Relaxed structures from a DFT study of these cases:
- atomic B on the Si-terminated TaSi2(10-12) surface; 1.0 B atoms/nm²
- subsurface interstitial B under the Si-terminated TaSi2(10-12) surface; 1.0 B atoms/nm²
- inward diffusion of B at the Si-terminated TaSi2(10-12) surface; 1.0 B atoms/nm²
- outward diffusion of B at the Si-terminated TaSi2(10-12) surface; 1.0 B atoms/nm²
- the transition state for diffusion of B into the Si-terminated TaSi2(10-12) surface; 1.0 B atoms/nm²

They can include metastable forms, forms that only their symmetry keeps from distorting, and reference structures, such as a clean host or a free molecule. Many lattices were held, and may come from another functional. Learned potentials proposed many of the starting structures, and made any amorphous part.

A slab (1 B, 52 Si and 24 Ta atoms), relaxed in rev-vdW-DF2 with the first 24 atoms held:
77
Lattice="9.6002 0 0 0 10.607 0 0 0 23.9" pbc="T T F"
Si 1.147 6.573 5.538
Si 5.947 6.573 5.538
Si 3.547 10.157 5.5
Si 8.347 10.157 5.5
Si 2.4 2.47 5.988
Si 7.2 2.47 5.988
Si 3.654 5.536 6.361
Si 8.454 5.536 6.361
Ta 1.2 9.047 6.38
Ta 6 9.047 6.38
Ta 0 1.433 6.81
Ta 4.8 1.433 6.81
Ta 1.2 4.425 7.24
Ta 6 4.425 7.24
Si 3.654 7.937 7.259
Si 8.454 7.937 7.259
Si 2.4 0.395 7.632
Si 7.2 0.395 7.632
Si 3.547 3.315 8.12
Si 8.347 3.315 8.12
Si 1.147 6.899 8.082
Si 5.947 6.899 8.082
Si 0 9.819 8.569
Si 4.8 9.819 8.569
Si 1.253 2.263 8.931
Si 6.059 2.264 8.908
Ta 3.585 5.787 8.977
Ta 8.389 5.789 8.982
Ta 2.386 8.769 9.413
Ta 7.19 8.77 9.42
Ta 3.594 1.161 9.838
Ta 8.393 1.163 9.84
Si 1.233 4.676 9.827
Si 6.049 4.671 9.823
Si 4.791 7.755 10.208
Si 9.59 7.757 10.221
Si 5.928 0.043 10.726
Si 1.129 0.053 10.732
Si 3.525 3.652 10.67
Si 8.359 3.652 10.69
Si 2.369 6.578 11.142
Si 7.177 6.572 11.154
Ta 6.042 2.517 11.518
Ta 1.187 2.539 11.564
Si 3.644 9.616 11.558
Si 8.449 9.639 11.567
Ta 4.793 5.573 11.954
Ta 9.596 5.567 11.982
Si 3.622 1.402 12.435
Ta 1.177 8.518 12.423
Ta 5.972 8.523 12.418
Si 8.452 1.436 12.46
Si 2.344 4.52 12.791
Si 7.191 4.53 12.786
Si 3.525 7.405 13.276
Si 8.325 7.423 13.277
Si 1.175 0.366 13.39
Si 5.971 0.36 13.369
Si 4.71 3.38 13.429
Si 9.577 3.258 13.834
Ta 3.571 9.858 14.137
Ta 8.372 9.877 14.153
Si 1.202 6.436 14.311
Si 5.974 6.413 14.272
Ta 2.44 2.348 14.539
Ta 7.103 2.34 14.518
Ta 3.617 5.198 14.931
Ta 8.399 5.261 14.94
Si 6.03 8.832 15.075
Si 1.206 8.903 15.073
Si 0.042 1.281 15.375
B 4.735 3.089 15.388
Si 4.835 1.084 15.465
Si 1.151 4.375 15.731
Si 3.941 7.652 15.686
Si 8.697 7.693 15.688
Si 6.107 4.502 15.88

A slab (1 B, 52 Si and 24 Ta atoms), relaxed in rev-vdW-DF2 with the first 24 atoms held:
77
Lattice="9.6002 0 0 0 10.607 0 0 0 23.9" pbc="T T F"
Si 1.147 6.573 5.538
Si 5.947 6.573 5.538
Si 3.547 10.157 5.5
Si 8.347 10.157 5.5
Si 2.4 2.47 5.988
Si 7.2 2.47 5.988
Si 3.654 5.536 6.361
Si 8.454 5.536 6.361
Ta 1.2 9.047 6.38
Ta 6 9.047 6.38
Ta 0 1.433 6.81
Ta 4.8 1.433 6.81
Ta 1.2 4.425 7.24
Ta 6 4.425 7.24
Si 3.654 7.937 7.259
Si 8.454 7.937 7.259
Si 2.4 0.395 7.632
Si 7.2 0.395 7.632
Si 3.547 3.315 8.12
Si 8.347 3.315 8.12
Si 1.147 6.899 8.082
Si 5.947 6.899 8.082
Si 0 9.819 8.569
Si 4.8 9.819 8.569
Si 1.26 2.277 8.926
Si 6.053 2.269 8.936
Ta 3.59 5.788 8.979
Ta 8.387 5.79 8.98
Ta 2.398 8.762 9.417
Ta 7.191 8.772 9.415
Ta 3.601 1.163 9.827
Ta 8.392 1.159 9.837
Si 1.239 4.689 9.823
Si 6.042 4.678 9.831
Si 4.795 7.755 10.215
Si 9.591 7.755 10.215
Si 1.156 0.069 10.625
Si 5.938 0.059 10.733
Si 3.55 3.655 10.692
Si 8.349 3.652 10.7
Si 2.385 6.56 11.156
Si 7.182 6.576 11.159
Ta 1.207 2.543 11.565
Ta 6.003 2.548 11.57
Si 3.648 9.634 11.573
Si 8.438 9.631 11.571
Ta 4.8 5.566 11.985
Ta 9.595 5.576 11.965
Si 3.69 1.43 12.427
Si 8.445 1.439 12.444
Ta 1.19 8.506 12.401
Ta 5.987 8.519 12.4
Si 2.387 4.523 12.794
Si 7.177 4.531 12.799
Si 1.089 0.396 13.055
Si 3.538 7.446 13.268
Si 8.334 7.446 13.301
Si 5.982 0.337 13.397
Si 0.001 3.312 13.783
Si 4.772 3.28 13.831
Ta 3.504 9.933 14.191
Ta 8.481 9.914 14.183
Si 1.196 6.382 14.263
Si 5.991 6.457 14.298
Ta 2.366 2.219 14.508
Ta 7.186 2.332 14.507
Ta 3.598 5.281 14.927
Ta 8.415 5.271 14.917
Si 5.978 8.923 15.046
B 1.265 0.212 15.082
Si 1.236 8.769 15.096
Si 4.886 1.312 15.392
Si 9.474 1.575 15.574
Si 1.191 4.32 15.72
Si 5.971 4.399 15.72
Si 3.709 7.712 15.698
Si 8.695 7.685 15.727

A slab (1 B, 52 Si and 24 Ta atoms), relaxed in rev-vdW-DF2 with the first 24 atoms held:
77
Lattice="9.6002 0 0 0 10.607 0 0 0 23.9" pbc="T T F"
Si 1.147 6.573 5.538
Si 5.947 6.573 5.538
Si 3.547 10.157 5.5
Si 8.347 10.157 5.5
Si 2.4 2.47 5.988
Si 7.2 2.47 5.988
Si 3.654 5.536 6.361
Si 8.454 5.536 6.361
Ta 1.2 9.047 6.38
Ta 6 9.047 6.38
Ta 0 1.433 6.81
Ta 4.8 1.433 6.81
Ta 1.2 4.425 7.24
Ta 6 4.425 7.24
Si 3.654 7.937 7.259
Si 8.454 7.937 7.259
Si 2.4 0.395 7.632
Si 7.2 0.395 7.632
Si 3.547 3.315 8.12
Si 8.347 3.315 8.12
Si 1.147 6.899 8.082
Si 5.947 6.899 8.082
Si 0 9.819 8.569
Si 4.8 9.819 8.569
Si 1.248 2.259 8.933
Si 6.055 2.264 8.932
Ta 3.592 5.787 8.982
Ta 8.393 5.791 8.985
Ta 2.389 8.771 9.414
Ta 7.192 8.767 9.421
Ta 3.59 1.159 9.829
Ta 8.394 1.157 9.832
Si 1.235 4.661 9.824
Si 6.05 4.67 9.815
Si 4.8 7.761 10.208
Si 9.596 7.765 10.231
Si 1.136 0.053 10.727
Si 5.943 0.065 10.709
Si 3.528 3.642 10.681
Si 8.347 3.647 10.695
Si 2.354 6.575 11.128
Si 7.171 6.575 11.154
Si 3.643 9.671 11.542
Ta 1.193 2.542 11.567
Ta 5.99 2.549 11.563
Si 8.459 9.636 11.567
Ta 4.807 5.512 11.955
Ta 9.593 5.577 11.964
Si 3.654 1.443 12.436
Si 8.453 1.442 12.431
Ta 1.193 8.519 12.449
Ta 5.994 8.539 12.427
Si 2.363 4.506 12.788
Si 7.195 4.506 12.789
Si 3.665 7.46 13.039
Si 1.144 0.379 13.325
Si 5.932 0.404 13.285
Si 8.308 7.417 13.298
Si 4.766 3.29 13.818
Si 9.585 3.27 13.833
Ta 3.531 9.846 14.146
Ta 8.358 9.867 14.159
Si 1.071 6.292 14.299
Si 5.987 6.425 14.256
Ta 2.387 2.29 14.507
Ta 7.17 2.31 14.487
B 2.553 7.627 14.692
Ta 3.548 5.337 14.882
Ta 8.374 5.246 14.955
Si 5.958 9.167 15.12
Si 1.138 9.171 15.192
Si 4.865 1.227 15.36
Si 0.041 1.267 15.371
Si 5.946 4.359 15.692
Si 8.689 7.675 15.698
Si 1.156 4.281 15.759
Si 4.365 7.566 15.902

A slab (1 B, 52 Si and 24 Ta atoms), relaxed in rev-vdW-DF2 with the first 24 atoms held:
77
Lattice="9.6002 0 0 0 10.607 0 0 0 23.9" pbc="T T F"
Si 1.147 6.573 5.538
Si 5.947 6.573 5.538
Si 3.547 10.157 5.5
Si 8.347 10.157 5.5
Si 2.4 2.47 5.988
Si 7.2 2.47 5.988
Si 3.654 5.536 6.361
Si 8.454 5.536 6.361
Ta 1.2 9.047 6.38
Ta 6 9.047 6.38
Ta 0 1.433 6.81
Ta 4.8 1.433 6.81
Ta 1.2 4.425 7.24
Ta 6 4.425 7.24
Si 3.654 7.937 7.259
Si 8.454 7.937 7.259
Si 2.4 0.395 7.632
Si 7.2 0.395 7.632
Si 3.547 3.315 8.12
Si 8.347 3.315 8.12
Si 1.147 6.899 8.082
Si 5.947 6.899 8.082
Si 0 9.819 8.569
Si 4.8 9.819 8.569
Si 1.263 2.268 8.933
Si 6.06 2.25 8.919
Ta 3.584 5.789 8.984
Ta 8.416 5.77 8.968
Ta 2.388 8.769 9.423
Ta 7.193 8.782 9.412
Ta 3.597 1.163 9.838
Ta 8.388 1.161 9.838
Si 6.017 4.647 9.821
Si 1.249 4.677 9.837
Si 4.771 7.769 10.227
Si 9.589 7.761 10.219
Si 5.935 0.037 10.739
Si 1.138 0.069 10.726
Si 8.372 3.646 10.666
Si 3.546 3.662 10.704
Si 7.079 6.618 10.919
Si 2.379 6.563 11.17
Ta 5.979 2.522 11.537
Ta 1.205 2.553 11.571
Si 3.651 9.646 11.565
Si 8.446 9.644 11.571
Ta 4.819 5.574 11.987
Ta 9.576 5.572 11.985
Si 3.661 1.445 12.445
Si 8.484 1.427 12.446
Ta 1.202 8.54 12.399
Ta 5.984 8.491 12.457
Si 7.276 4.255 12.795
Si 2.379 4.542 12.797
B 7.093 6.251 12.907
Si 3.54 7.422 13.284
Si 1.171 0.374 13.378
Si 5.957 0.364 13.357
Si 8.548 7.564 13.388
Si 0.009 3.288 13.843
Si 4.794 3.304 13.809
Ta 3.582 9.878 14.143
Ta 8.367 9.929 14.182
Si 1.209 6.466 14.342
Ta 2.398 2.331 14.506
Ta 7.196 2.289 14.528
Si 5.911 6.557 14.643
Ta 3.594 5.274 14.948
Ta 8.37 5.321 14.872
Si 1.186 8.92 15.057
Si 5.977 8.967 15.102
Si 0.073 1.31 15.391
Si 4.833 1.302 15.352
Si 5.976 4.322 15.728
Si 1.159 4.392 15.724
Si 3.685 7.721 15.715
Si 8.569 7.74 15.79

A slab (1 B, 52 Si and 24 Ta atoms), relaxed in rev-vdW-DF2 with the first 24 atoms held:
77
Lattice="9.6002 0 0 0 10.607 0 0 0 23.9" pbc="T T F"
Si 1.147 6.573 5.538
Si 5.947 6.573 5.538
Si 3.547 10.157 5.5
Si 8.347 10.157 5.5
Si 2.4 2.47 5.988
Si 7.2 2.47 5.988
Si 3.654 5.536 6.361
Si 8.454 5.536 6.361
Ta 1.2 9.047 6.38
Ta 6 9.047 6.38
Ta 0 1.433 6.81
Ta 4.8 1.433 6.81
Ta 1.2 4.425 7.24
Ta 6 4.425 7.24
Si 3.654 7.937 7.259
Si 8.454 7.937 7.259
Si 2.4 0.395 7.632
Si 7.2 0.395 7.632
Si 3.547 3.315 8.12
Si 8.347 3.315 8.12
Si 1.147 6.899 8.082
Si 5.947 6.899 8.082
Si 0 9.819 8.569
Si 4.8 9.819 8.569
Si 1.258 2.268 8.925
Si 6.061 2.267 8.922
Ta 3.588 5.79 8.983
Ta 8.382 5.794 8.983
Ta 2.395 8.765 9.423
Ta 7.183 8.779 9.418
Ta 3.599 1.158 9.85
Ta 8.414 1.167 9.799
Si 1.236 4.675 9.823
Si 6.044 4.678 9.821
Si 9.59 7.744 10.216
Si 4.801 7.761 10.251
Si 1.149 0.054 10.711
Si 3.528 3.643 10.683
Si 8.347 3.65 10.668
Si 5.926 0.054 10.755
Si 2.367 6.573 11.157
Si 7.149 6.611 11.17
Ta 6.017 2.518 11.545
Si 8.469 9.63 11.511
Ta 1.203 2.529 11.551
Si 3.65 9.629 11.587
Ta 4.771 5.55 11.955
Ta 9.571 5.555 11.97
Si 8.485 1.409 12.374
Ta 1.167 8.512 12.421
Si 3.636 1.381 12.468
Ta 5.987 8.625 12.498
B 6.475 0.482 12.802
Si 2.339 4.51 12.787
Si 7.176 4.513 12.752
Si 1.121 0.353 13.331
Si 3.503 7.376 13.305
Si 8.317 7.406 13.305
Si 4.742 3.309 13.641
Si 9.543 3.254 13.806
Ta 8.284 9.892 14.095
Si 5.946 6.317 14.206
Ta 3.423 9.787 14.156
Si 1.17 6.41 14.291
Ta 7.124 2.249 14.39
Ta 2.333 2.311 14.488
Si 5.732 0.131 14.647
Ta 3.575 5.201 14.921
Ta 8.355 5.232 14.914
Si 1.082 8.906 15.09
Si 0.028 1.234 15.344
Si 6.123 8.522 15.277
Si 4.71 2.122 15.74
Si 1.111 4.355 15.714
Si 3.854 7.603 15.73
Si 8.659 7.656 15.739
Si 6.01 4.32 15.754

A slab (1 B, 52 Si and 24 Ta atoms), relaxed in rev-vdW-DF2 with the first 24 atoms held:
77
Lattice="9.6002 0 0 0 10.607 0 0 0 23.9" pbc="T T F"
Si 1.147 6.573 5.538
Si 5.947 6.573 5.538
Si 3.547 10.157 5.5
Si 8.347 10.157 5.5
Si 2.4 2.47 5.988
Si 7.2 2.47 5.988
Si 3.654 5.536 6.361
Si 8.454 5.536 6.361
Ta 1.2 9.047 6.38
Ta 6 9.047 6.38
Ta 0 1.433 6.81
Ta 4.8 1.433 6.81
Ta 1.2 4.425 7.24
Ta 6 4.425 7.24
Si 3.654 7.937 7.259
Si 8.454 7.937 7.259
Si 2.4 0.395 7.632
Si 7.2 0.395 7.632
Si 3.547 3.315 8.12
Si 8.347 3.315 8.12
Si 1.147 6.899 8.082
Si 5.947 6.899 8.082
Si 0 9.819 8.569
Si 4.8 9.819 8.569
Si 1.261 2.266 8.928
Si 6.055 2.266 8.914
Ta 3.592 5.787 8.982
Ta 8.382 5.791 8.99
Ta 2.393 8.768 9.42
Ta 7.191 8.768 9.418
Ta 3.589 1.161 9.824
Ta 8.391 1.152 9.825
Si 1.256 4.679 9.827
Si 6.028 4.674 9.834
Si 4.797 7.753 10.233
Si 9.596 7.761 10.215
Si 8.398 3.632 10.627
Si 1.13 0.06 10.721
Si 5.933 0.052 10.711
Si 3.554 3.664 10.704
Si 2.401 6.572 11.162
Si 7.165 6.582 11.169
Ta 6.007 2.52 11.526
Ta 1.205 2.549 11.562
Si 3.647 9.624 11.567
Si 8.445 9.639 11.562
Ta 9.596 5.579 11.974
Ta 4.832 5.541 12.084
Si 3.614 1.394 12.399
Si 8.473 1.432 12.429
Ta 1.18 8.522 12.413
Ta 5.979 8.538 12.438
Si 7.276 4.484 12.643
Si 2.352 4.531 12.799
Si 5.963 0.405 13.324
Si 8.331 7.444 13.274
Si 3.535 7.453 13.3
Si 1.15 0.368 13.36
Si 4.703 3.2 13.682
Si 9.586 3.278 13.82
Ta 3.568 9.902 14.163
Ta 8.367 9.899 14.15
B 6.027 4.772 14.303
Si 1.179 6.455 14.307
Ta 2.375 2.334 14.495
Ta 7.162 2.38 14.459
Si 6.005 6.773 14.485
Ta 3.643 5.257 14.9
Ta 8.36 5.277 14.889
Si 1.187 8.952 15.068
Si 5.969 9.144 15.14
Si 0.045 1.274 15.367
Si 4.826 1.325 15.365
Si 1.148 4.39 15.708
Si 3.862 7.693 15.727
Si 8.73 7.689 15.686
Si 5.658 3.842 16.098

A slab (1 B, 52 Si and 24 Ta atoms), relaxed in rev-vdW-DF2 with the first 24 atoms held:
77
Lattice="9.6002 0 0 0 10.607 0 0 0 23.9" pbc="T T F"
Si 1.147 6.573 5.538
Si 5.947 6.573 5.538
Si 3.547 10.157 5.5
Si 8.347 10.157 5.5
Si 2.4 2.47 5.988
Si 7.2 2.47 5.988
Si 3.654 5.536 6.361
Si 8.454 5.536 6.361
Ta 1.2 9.047 6.38
Ta 6 9.047 6.38
Ta 0 1.433 6.81
Ta 4.8 1.433 6.81
Ta 1.2 4.425 7.24
Ta 6 4.425 7.24
Si 3.654 7.937 7.259
Si 8.454 7.937 7.259
Si 2.4 0.395 7.632
Si 7.2 0.395 7.632
Si 3.547 3.315 8.12
Si 8.347 3.315 8.12
Si 1.147 6.899 8.082
Si 5.947 6.899 8.082
Si 0 9.819 8.569
Si 4.8 9.819 8.569
Si 1.269 2.265 8.932
Si 6.058 2.295 8.923
Ta 3.585 5.797 8.984
Ta 8.382 5.789 8.987
Ta 7.2 8.742 9.418
Ta 2.382 8.776 9.395
Ta 3.602 1.155 9.844
Ta 8.41 1.175 9.832
Si 1.227 4.677 9.827
Si 6.037 4.677 9.837
Si 4.809 7.74 10.216
Si 9.588 7.761 10.218
Si 6.078 0.128 10.504
Si 1.127 0.066 10.735
Si 3.539 3.67 10.687
Si 8.332 3.656 10.705
Si 2.372 6.556 11.162
Si 7.171 6.575 11.166
Ta 5.974 2.534 11.584
Ta 1.18 2.554 11.567
Si 3.526 9.427 11.552
Si 8.434 9.649 11.582
Ta 4.8 5.572 11.979
Ta 9.598 5.577 11.981
B 4.904 0.221 12.126
Ta 1.165 8.529 12.411
Ta 5.958 8.559 12.41
Si 8.433 1.452 12.463
Si 3.553 1.692 12.457
Si 2.373 4.543 12.808
Si 7.179 4.524 12.791
Si 3.518 7.407 13.307
Si 8.309 7.422 13.286
Si 1.174 0.376 13.38
Si 0.003 3.293 13.835
Si 6.04 0.241 13.877
Si 4.82 3.313 13.86
Ta 3.6 9.894 14.113
Ta 8.413 9.872 14.175
Si 1.174 6.446 14.321
Si 5.99 6.403 14.271
Ta 2.384 2.337 14.567
Ta 7.207 2.36 14.554
Ta 3.594 5.282 14.944
Ta 8.392 5.27 14.931
Si 6.039 8.742 15.118
Si 1.228 8.904 15.051
Si 0.049 1.296 15.379
Si 4.739 1.433 15.492
Si 1.164 4.392 15.741
Si 3.809 7.727 15.71
Si 8.67 7.687 15.704
Si 5.97 4.401 15.764

A slab (1 B, 52 Si and 24 Ta atoms), relaxed in rev-vdW-DF2 with the first 24 atoms held:
77
Lattice="9.6002 0 0 0 10.607 0 0 0 23.9" pbc="T T F"
Si 1.147 6.573 5.538
Si 5.947 6.573 5.538
Si 3.547 10.157 5.5
Si 8.347 10.157 5.5
Si 2.4 2.47 5.988
Si 7.2 2.47 5.988
Si 3.654 5.536 6.361
Si 8.454 5.536 6.361
Ta 1.2 9.047 6.38
Ta 6 9.047 6.38
Ta 0 1.433 6.81
Ta 4.8 1.433 6.81
Ta 1.2 4.425 7.24
Ta 6 4.425 7.24
Si 3.654 7.937 7.259
Si 8.454 7.937 7.259
Si 2.4 0.395 7.632
Si 7.2 0.395 7.632
Si 3.547 3.315 8.12
Si 8.347 3.315 8.12
Si 1.147 6.899 8.082
Si 5.947 6.899 8.082
Si 0 9.819 8.569
Si 4.8 9.819 8.569
Si 6.053 2.223 8.941
Si 1.278 2.265 8.925
Ta 3.576 5.804 8.984
Ta 8.382 5.769 9.019
Ta 2.394 8.774 9.421
Ta 7.189 8.792 9.412
Si 5.804 4.589 9.712
Ta 8.378 1.128 9.837
Ta 3.588 1.166 9.84
Si 1.269 4.697 9.834
Si 0.013 7.767 10.215
Si 4.794 7.769 10.232
Si 8.608 3.524 10.604
Si 1.134 0.066 10.731
Si 5.924 0.071 10.746
Si 3.541 3.658 10.734
B 7.209 4.856 11.128
Si 2.392 6.574 11.179
Si 7.291 6.856 11.185
Ta 1.232 2.548 11.589
Ta 6.022 2.591 11.568
Si 3.635 9.652 11.566
Si 8.461 9.66 11.577
Ta 4.847 5.584 12.002
Ta 9.583 5.583 11.985
Si 3.687 1.451 12.448
Ta 1.182 8.525 12.42
Si 8.479 1.453 12.462
Ta 5.948 8.553 12.462
Si 2.38 4.546 12.822
Si 7.032 4.496 13.113
Si 3.525 7.421 13.305
Si 1.162 0.367 13.379
Si 5.963 0.394 13.364
Si 8.345 7.427 13.351
Si 4.788 3.268 13.874
Si 9.597 3.292 13.86
Ta 3.58 9.89 14.137
Ta 8.369 9.89 14.152
Si 1.194 6.448 14.319
Si 5.975 6.473 14.385
Ta 2.397 2.313 14.508
Ta 7.202 2.292 14.546
Ta 3.602 5.274 14.951
Ta 8.428 5.295 14.996
Si 1.214 8.926 15.063
Si 5.992 8.968 15.108
Si 4.873 1.241 15.396
Si 0.072 1.278 15.386
Si 1.202 4.381 15.743
Si 3.891 7.709 15.712
Si 8.705 7.728 15.739
Si 5.972 4.357 15.787

A slab (1 B, 52 Si and 24 Ta atoms), relaxed in rev-vdW-DF2 with the first 24 atoms held:
77
Lattice="9.6002 0 0 0 10.607 0 0 0 23.9" pbc="T T F"
Si 1.147 6.573 5.538
Si 5.947 6.573 5.538
Si 3.547 10.157 5.5
Si 8.347 10.157 5.5
Si 2.4 2.47 5.988
Si 7.2 2.47 5.988
Si 3.654 5.536 6.361
Si 8.454 5.536 6.361
Ta 1.2 9.047 6.38
Ta 6 9.047 6.38
Ta 0 1.433 6.81
Ta 4.8 1.433 6.81
Ta 1.2 4.425 7.24
Ta 6 4.425 7.24
Si 3.654 7.937 7.259
Si 8.454 7.937 7.259
Si 2.4 0.395 7.632
Si 7.2 0.395 7.632
Si 3.547 3.315 8.12
Si 8.347 3.315 8.12
Si 1.147 6.899 8.082
Si 5.947 6.899 8.082
Si 0 9.819 8.569
Si 4.8 9.819 8.569
Si 1.252 2.266 8.93
Si 6.057 2.261 8.932
Ta 3.592 5.791 8.983
Ta 8.398 5.786 8.969
Ta 2.39 8.77 9.417
Ta 7.188 8.774 9.409
Ta 3.582 1.16 9.84
Ta 8.394 1.16 9.832
Si 1.255 4.668 9.819
Si 6.037 4.667 9.823
Si 4.785 7.766 10.224
Si 9.595 7.754 10.234
Si 1.135 0.042 10.721
Si 5.93 0.063 10.72
Si 3.562 3.658 10.686
Si 8.345 3.651 10.685
Si 7.148 6.565 11.097
Si 2.363 6.589 11.152
Si 8.436 9.653 11.546
Ta 1.218 2.538 11.562
Ta 6.013 2.549 11.564
Si 3.626 9.637 11.578
Ta 0 5.546 11.941
Ta 4.794 5.584 11.976
Si 3.678 1.444 12.432
Si 8.474 1.452 12.435
Ta 5.986 8.532 12.42
Ta 1.131 8.511 12.506
Si 2.413 4.505 12.771
Si 7.186 4.53 12.798
Si 8.265 7.374 13.174
Si 1.165 0.423 13.283
Si 5.985 0.385 13.33
Si 3.478 7.426 13.304
Si 0 3.313 13.814
Si 4.816 3.282 13.822
Ta 8.381 9.856 14.118
Si 1.247 6.331 14.22
Ta 3.597 9.883 14.167
Si 5.977 6.468 14.283
Ta 2.399 2.332 14.494
Ta 7.211 2.312 14.496
B 9.534 7.847 14.817
Ta 3.62 5.257 14.934
Ta 8.426 5.341 14.925
Si 5.945 8.983 15.058
Si 1.227 9.399 15.242
Si 0.092 1.222 15.391
Si 4.884 1.287 15.37
Si 6.011 4.343 15.703
Si 1.187 4.363 15.742
Si 3.873 7.669 15.705
Si 7.777 7.636 15.951

A slab (1 B, 52 Si and 24 Ta atoms), relaxed in rev-vdW-DF2 with the first 24 atoms held:
77
Lattice="9.6002 0 0 0 10.607 0 0 0 23.9" pbc="T T F"
Si 1.147 6.573 5.538
Si 5.947 6.573 5.538
Si 3.547 10.157 5.5
Si 8.347 10.157 5.5
Si 2.4 2.47 5.988
Si 7.2 2.47 5.988
Si 3.654 5.536 6.361
Si 8.454 5.536 6.361
Ta 1.2 9.047 6.38
Ta 6 9.047 6.38
Ta 0 1.433 6.81
Ta 4.8 1.433 6.81
Ta 1.2 4.425 7.24
Ta 6 4.425 7.24
Si 3.654 7.937 7.259
Si 8.454 7.937 7.259
Si 2.4 0.395 7.632
Si 7.2 0.395 7.632
Si 3.547 3.315 8.12
Si 8.347 3.315 8.12
Si 1.147 6.899 8.082
Si 5.947 6.899 8.082
Si 0 9.819 8.569
Si 4.8 9.819 8.569
Si 1.251 2.263 8.939
Si 6.05 2.262 8.933
Ta 3.593 5.787 8.974
Ta 8.391 5.786 8.979
Ta 2.387 8.775 9.417
Ta 7.189 8.774 9.416
Ta 3.593 1.159 9.835
Ta 8.392 1.157 9.834
Si 1.253 4.665 9.816
Si 6.043 4.668 9.824
Si 4.789 7.759 10.213
Si 9.592 7.756 10.224
Si 1.137 0.07 10.727
Si 5.934 0.062 10.724
Si 3.55 3.643 10.677
Si 8.332 3.634 10.687
Si 2.378 6.589 11.125
Si 7.168 6.576 11.137
Ta 1.188 2.549 11.583
Ta 5.994 2.538 11.565
Si 3.66 9.65 11.563
Si 8.451 9.655 11.564
Ta 9.579 5.543 11.925
Ta 4.793 5.563 11.959
Si 8.458 1.454 12.441
Ta 1.202 8.55 12.425
Ta 5.985 8.524 12.401
Si 3.655 1.443 12.459
Si 2.423 4.479 12.764
Si 7.17 4.517 12.778
Si 8.338 7.431 13.207
Si 5.96 0.36 13.347
Si 3.552 7.428 13.284
Si 1.187 0.37 13.406
Si 4.809 3.277 13.823
Si 9.579 3.3 13.854
Si 1.324 6.383 13.944
Ta 3.545 9.857 14.162
Ta 8.399 9.865 14.161
Si 5.979 6.438 14.266
Ta 7.187 2.301 14.503
Ta 2.375 2.361 14.543
Ta 3.638 5.261 14.904
Ta 8.402 5.308 14.903
Si 5.977 8.933 15.032
Si 1.138 8.664 15.174
Si 0.041 1.288 15.373
Si 4.856 1.257 15.366
Si 8.356 7.717 15.645
Si 5.994 4.364 15.712
Si 3.982 7.685 15.712
Si 1.236 4.553 15.795
B 0.572 6.574 15.804

A slab (1 B, 52 Si and 24 Ta atoms), relaxed in rev-vdW-DF2 with the first 24 atoms held:
77
Lattice="9.6002 0 0 0 10.607 0 0 0 23.9" pbc="T T F"
Si 1.147 6.573 5.538
Si 5.947 6.573 5.538
Si 3.547 10.157 5.5
Si 8.347 10.157 5.5
Si 2.4 2.47 5.988
Si 7.2 2.47 5.988
Si 3.654 5.536 6.361
Si 8.454 5.536 6.361
Ta 1.2 9.047 6.38
Ta 6 9.047 6.38
Ta 0 1.433 6.81
Ta 4.8 1.433 6.81
Ta 1.2 4.425 7.24
Ta 6 4.425 7.24
Si 3.654 7.937 7.259
Si 8.454 7.937 7.259
Si 2.4 0.395 7.632
Si 7.2 0.395 7.632
Si 3.547 3.315 8.12
Si 8.347 3.315 8.12
Si 1.147 6.899 8.082
Si 5.947 6.899 8.082
Si 0 9.819 8.569
Si 4.8 9.819 8.569
Si 1.252 2.259 8.936
Si 6.05 2.26 8.937
Ta 3.595 5.786 8.975
Ta 8.389 5.784 8.973
Ta 2.387 8.777 9.413
Ta 7.189 8.772 9.419
Ta 3.59 1.16 9.837
Ta 8.392 1.155 9.838
Si 1.254 4.657 9.814
Si 6.046 4.669 9.826
Si 4.784 7.759 10.207
Si 9.59 7.759 10.226
Si 1.135 0.061 10.736
Si 5.934 0.062 10.734
Si 3.553 3.647 10.676
Si 8.321 3.627 10.677
Si 2.375 6.585 11.13
Si 7.175 6.574 11.142
Ta 1.197 2.54 11.565
Ta 5.986 2.544 11.574
Si 3.654 9.647 11.563
Si 8.444 9.651 11.569
Ta 9.562 5.523 11.91
Ta 4.799 5.574 11.953
Si 8.461 1.443 12.449
Ta 1.191 8.549 12.438
Ta 5.973 8.517 12.396
Si 3.653 1.448 12.457
Si 2.424 4.483 12.773
Si 7.173 4.529 12.798
Si 3.552 7.424 13.27
Si 8.342 7.417 13.25
Si 5.986 0.35 13.374
Si 1.199 0.36 13.426
Si 4.788 3.316 13.83
Si 9.594 3.302 13.811
Si 1.242 6.361 13.874
Ta 8.414 9.847 14.162
Ta 3.573 9.855 14.159
Si 5.974 6.426 14.302
Ta 7.183 2.338 14.499
Ta 2.376 2.355 14.562
Ta 8.415 5.272 14.93
Ta 3.545 5.311 14.968
Si 5.951 8.847 15.017
Si 1.13 8.525 15.185
Si 0.018 1.299 15.362
Si 4.841 1.301 15.354
Si 5.985 4.39 15.73
Si 8.105 7.697 15.701
B 1.5 6.431 15.81
Si 3.692 7.748 15.751
Si 1.176 4.379 15.874
